Relaxed structures from a DFT study of these cases:
- a (001) superlattice of perovskite SrTiO3 and CaTiO3; 1 and 1 cation planes in turn, stress-free
- perovskite CaTiO3; stress-free

They can include metastable forms, forms that only their symmetry keeps from distorting, and reference structures, such as a clean host or a free molecule. Many lattices were held, and may come from another functional. Learned potentials proposed many of the starting structures, and made any amorphous part.

A crystal, started in the perovskite structure (CaSrTi2O6), loosely relaxed in PBEsol with the lattice free:
{"group": "Pm", "cell": {"a": 7.713, "b": 7.676, "c": 7.717, "beta": 90.13}, "sites": [["Ca", "1a", 0.0106, 0, 0.4819], ["Ca", "1a", 0.5254, 0, 0.4895], ["Ca", "1b", 0.4762, 0.5, 0.5097], ["Ca", "1b", 0.99, 0.5, 0.5196], ["O", "1a", 0.2094, 0, 0.7159], ["O", "1a", 0.285, 0, 0.2899], ["O", "1a", 0.7216, 0, 0.2276], ["O", "1a", 0.7688, 0, 0.7745], ["O", "1b", 0.2347, 0.5, 0.2194], ["O", "1b", 0.2825, 0.5, 0.767], ["O", "1b", 0.7168, 0.5, 0.7045], ["O", "1b", 0.7923, 0.5, 0.2789], ["O", "2c", 0.0054, 0.2174, 0.2279], ["O", "2c", 0.219, 0.2882, 0.4974], ["O", "2c", 0.2723, 0.2238, 0.9959], ["O", "2c", 0.4971, 0.2183, 0.7125], ["O", "2c", 0.5052, 0.2811, 0.2818], ["O", "2c", 0.7296, 0.2761, 0.9971], ["O", "2c", 0.7831, 0.2123, 0.4974], ["O", "2c", 0.9968, 0.2841, 0.7662], ["Sr", "1a", 0.007, 0, 0.9896], ["Sr", "1a", 0.509, 0, 0.9896], ["Sr", "1b", 0.4931, 0.5, 0.011], ["Sr", "1b", 0.9951, 0.5, 0.009], ["Ti", "2c", 0.2487, 0.2502, 0.2562], ["Ti", "2c", 0.2525, 0.2486, 0.7468], ["Ti", "2c", 0.751, 0.2507, 0.2562], ["Ti", "2c", 0.7525, 0.2509, 0.7472]]}

A crystal, started in the perovskite structure (CaSrTi2O6), relaxed in PBEsol with the lattice free:
{"group": "Pmc2_1", "cell": {"a": 7.68, "b": 5.446, "c": 5.475}, "sites": [["Ca", "2a", 0, 0.2556, 0.54], ["O", "2a", 0, 0.1795, 0.9774], ["O", "2b", 0.5, 0.298, 0.9998], ["O", "4c", 0.2112, 0.47, 0.2744], ["O", "4c", 0.2732, 0.0276, 0.7172], ["Sr", "2b", 0.5, 0.2477, 0.4857], ["Ti", "4c", 0.245, 0.2462, 0.0115]]}

A crystal, started in the perovskite structure (CaSrTi2O6), relaxed in r2SCAN+rVV10 with the lattice free:
{"group": "Pmc2_1", "cell": {"a": 7.696, "b": 5.456, "c": 5.476}, "sites": [["Ca", "2a", 0, 0.2549, 0.5364], ["O", "2a", 0, 0.1823, 0.9796], ["O", "2b", 0.5, 0.2957, 0.9996], ["O", "4c", 0.2126, 0.4712, 0.2735], ["O", "4c", 0.2717, 0.0265, 0.7187], ["Sr", "2b", 0.5, 0.2481, 0.4876], ["Ti", "4c", 0.245, 0.2464, 0.0107]]}

A crystal, started in the perovskite structure (CaSrTi2O6), relaxed in LDA with the lattice free:
{"group": "Pmc2_1", "cell": {"a": 7.614, "b": 5.388, "c": 5.416}, "sites": [["Ca", "2a", 0, 0.2559, 0.54], ["O", "2a", 0, 0.1767, 0.9783], ["O", "2b", 0.5, 0.2996, 0.0013], ["O", "4c", 0.2096, 0.4689, 0.2783], ["O", "4c", 0.2741, 0.0293, 0.7177], ["Sr", "2b", 0.5, 0.2463, 0.4818], ["Ti", "4c", 0.2449, 0.247, 0.0078]]}
